Relaxed structures: Fm-3m YH2(111) on Fm-3m Al(111)

7 cells of YH2(111) on 12 of Al(111), with [2-31] along [1-21]; the film is strained by +0.3% and +0.3% in the plane and +0.1% along its normal. The learned potential PET-MAD placed the film on the substrate, for up to three pairs of terminations. DFT then relaxed up to 6 Å on each side of the interface, with the rest of the substrate held and the rest of the film rigid, and the same atoms of each slab alone.

The interface (72 Al, 56 H and 28 Y atoms), relaxed in r2SCAN+rVV10:
156
Lattice="0 9.7434 0 -8.4381 -4.8717 0 0 0 38.4" pbc="T T F"
Al -5.627 -1.633 7.109
Al -7.034 0.803 7.109
Al -4.221 0.803 7.109
Al -1.408 0.803 7.109
Al -5.627 3.239 7.109
Al -2.814 3.239 7.109
Al -0.002 3.239 7.109
Al -7.034 5.675 7.109
Al -4.221 5.675 7.109
Al -1.408 5.675 7.109
Al -2.814 8.11 7.109
Al -0.002 8.111 7.109
Al -8.437 -3.252 9.427
Al -7.03 -0.816 9.427
Al -4.217 -0.816 9.427
Al -8.437 1.62 9.427
Al -5.624 1.62 9.427
Al -2.811 1.62 9.427
Al -7.03 4.056 9.427
Al -4.217 4.056 9.427
Al -1.405 4.056 9.427
Al -5.624 6.492 9.427
Al -2.811 6.492 9.427
Al -1.405 8.927 9.427
Al -7.032 -2.436 11.724
Al -4.219 -2.436 11.724
Al -5.625 0 11.724
Al -2.813 0 11.724
Al 0 0 11.724
Al -7.032 2.436 11.724
Al -4.219 2.436 11.724
Al -1.406 2.436 11.724
Al -5.625 4.872 11.724
Al -2.813 4.872 11.724
Al 0 4.872 11.724
Al -1.406 7.308 11.724
Al -7.032 -4.06 14.02
Al -5.625 -1.624 14.02
Al -2.813 -1.624 14.02
Al -7.032 0.812 14.02
Al -4.219 0.812 14.02
Al -1.406 0.812 14.02
Al -5.625 3.248 14.02
Al -2.813 3.248 14.02
Al 0 3.248 14.02
Al -4.219 5.684 14.02
Al -1.406 5.684 14.02
Al 0 8.12 14.02
Al -4.234 -0.798 16.231
Al -5.677 -3.251 16.325
Al -7.088 -0.802 16.316
Al -5.651 1.674 16.333
Al -2.827 1.665 16.303
Al -2.814 6.486 16.302
Al -1.401 8.923 16.321
Al -0.047 1.632 16.402
Al -4.246 4.095 16.397
Al -1.438 4.079 16.382
Al -0.013 6.493 16.402
Al -7.065 4.068 16.466
Al -4.258 -2.395 18.438
Al -5.62 0.022 18.437
Al -2.837 -0.025 18.441
Al -4.204 2.386 18.646
Al -7.021 -2.351 18.67
Al -1.491 7.311 18.661
Al -8.43 0.084 18.757
Al -6.948 2.45 18.839
Al -1.388 2.389 18.76
Al -2.91 4.884 18.759
Al -5.701 4.985 18.846
Al -0.071 9.666 18.853
H -0.555 -0.098 20.889
H -6.653 2.037 20.896
H -5.458 5.434 20.908
H -4.225 -0.79 21.177
H -7.849 -1.495 21.402
Y -6.277 -0.101 21.383
Y -2.603 0.641 21.388
H -3.026 2.697 21.389
Y -3.796 6.831 21.378
Y -7.453 -3.574 21.47
Y -5.021 3.399 21.462
Y -1.416 4.081 21.457
H -1.803 6.167 21.456
Y -0.2 7.551 21.468
H -5.803 -2.201 22.216
H -4.658 1.282 22.22
H -7.04 4.078 22.232
H -2.215 8.295 22.216
H -8.207 0.622 22.259
H -1.013 1.959 22.258
H -3.458 4.79 22.257
H -7.435 -3.564 23.716
H -6.216 -0.116 23.679
H -2.644 0.603 23.679
H -5.025 3.385 23.715
H -1.407 4.086 23.722
H -3.803 6.891 23.675
H -0.208 7.558 23.716
Y -5.811 -2.192 24.496
Y -8.22 0.608 24.512
Y -4.642 1.294 24.497
Y -1.012 1.979 24.509
Y -7.037 4.088 24.483
Y -3.435 4.794 24.511
Y -2.21 8.282 24.495
H -7.831 -1.494 25.192
H -4.219 -0.786 25.184
H -0.599 -0.092 25.205
H -6.632 2.003 25.202
H -3.026 2.696 25.191
H -5.43 5.475 25.204
H -1.802 6.181 25.191
H -5.822 -2.18 26.711
H -8.233 0.603 26.711
H -4.617 1.299 26.711
H -1 1.996 26.711
H -7.028 4.083 26.711
H -3.411 4.779 26.711
H -2.206 8.259 26.711
Y -7.829 -1.485 27.452
Y -4.213 -0.789 27.452
Y -0.597 -0.093 27.452
Y -6.624 1.995 27.452
Y -3.007 2.691 27.452
Y -5.418 5.475 27.452
Y -1.802 6.171 27.452
H -7.43 -3.572 28.221
H -6.224 -0.092 28.221
H -2.608 0.604 28.221
H -5.019 3.388 28.221
H -1.403 4.084 28.221
H -3.813 6.867 28.221
H -0.197 7.563 28.221
H -7.829 -1.479 29.74
H -4.212 -0.783 29.74
H -0.596 -0.087 29.74
H -6.623 2.001 29.74
H -3.007 2.697 29.74
H -5.418 5.48 29.74
H -1.801 6.176 29.74
Y -7.428 -3.573 30.416
Y -6.223 -0.093 30.416
Y -2.606 0.603 30.416
Y -5.017 3.387 30.416
Y -1.401 4.083 30.416
Y -3.812 6.867 30.416
Y -0.196 7.563 30.416
H -5.83 -2.18 31.344
H -8.241 0.604 31.344
H -4.624 1.3 31.344
H -1.008 1.996 31.344
H -7.035 4.084 31.344
H -3.419 4.78 31.344
H -2.213 8.259 31.344

The strained slab of Fm-3m YH2(111) alone (56 H and 28 Y atoms), relaxed in r2SCAN+rVV10:
84
Lattice="0 9.7434 0 -8.4381 -4.8717 0 0 0 24" pbc="T T F"
H -7.828 -1.48 6.663
H -4.212 -0.784 6.663
H -0.596 -0.088 6.663
H -6.623 2 6.663
H -3.006 2.696 6.663
H -5.417 5.48 6.663
H -1.801 6.176 6.663
Y -7.427 -3.567 7.603
Y -6.222 -0.087 7.603
Y -2.606 0.609 7.603
Y -5.016 3.393 7.603
Y -1.4 4.089 7.603
Y -3.811 6.873 7.603
Y -0.195 7.569 7.603
H -5.818 -2.176 8.214
H -8.229 0.608 8.214
H -4.612 1.304 8.214
H -0.996 2 8.214
H -7.023 4.088 8.214
H -3.407 4.784 8.214
H -2.202 8.264 8.214
H -7.422 -3.57 9.763
H -6.216 -0.09 9.763
H -2.6 0.606 9.763
H -5.011 3.39 9.763
H -1.395 4.086 9.763
H -3.805 6.869 9.763
H -0.189 7.566 9.763
Y -5.813 -2.176 10.494
Y -8.224 0.608 10.494
Y -4.608 1.303 10.494
Y -0.991 2 10.494
Y -7.019 4.087 10.494
Y -3.402 4.783 10.494
Y -2.197 8.263 10.494
H -7.823 -1.476 11.264
H -4.206 -0.78 11.264
H -0.59 -0.084 11.264
H -6.617 2.004 11.264
H -3.001 2.7 11.264
H -5.412 5.484 11.264
H -1.796 6.18 11.264
H -5.818 -2.182 12.744
H -8.229 0.602 12.744
H -4.613 1.298 12.744
H -0.997 1.994 12.744
H -7.024 4.081 12.744
H -3.407 4.777 12.744
H -2.202 8.257 12.744
Y -7.825 -1.487 13.485
Y -4.209 -0.79 13.485
Y -0.593 -0.095 13.485
Y -6.62 1.993 13.485
Y -3.003 2.689 13.485
Y -5.414 5.473 13.485
Y -1.798 6.169 13.485
H -7.426 -3.574 14.254
H -6.22 -0.094 14.254
H -2.604 0.602 14.254
H -5.015 3.386 14.254
H -1.399 4.082 14.254
H -3.809 6.866 14.254
H -0.193 7.561 14.254
H -7.825 -1.481 15.773
H -4.208 -0.785 15.773
H -0.592 -0.089 15.773
H -6.619 1.999 15.773
H -3.003 2.695 15.773
H -5.414 5.479 15.773
H -1.797 6.175 15.773
Y -7.424 -3.575 16.448
Y -6.219 -0.095 16.448
Y -2.602 0.601 16.448
Y -5.013 3.385 16.448
Y -1.397 4.081 16.448
Y -3.808 6.865 16.448
Y -0.192 7.561 16.448
H -5.826 -2.182 17.376
H -8.237 0.602 17.376
H -4.62 1.298 17.376
H -1.004 1.994 17.376
H -7.031 4.082 17.376
H -3.415 4.778 17.376
H -2.209 8.258 17.376
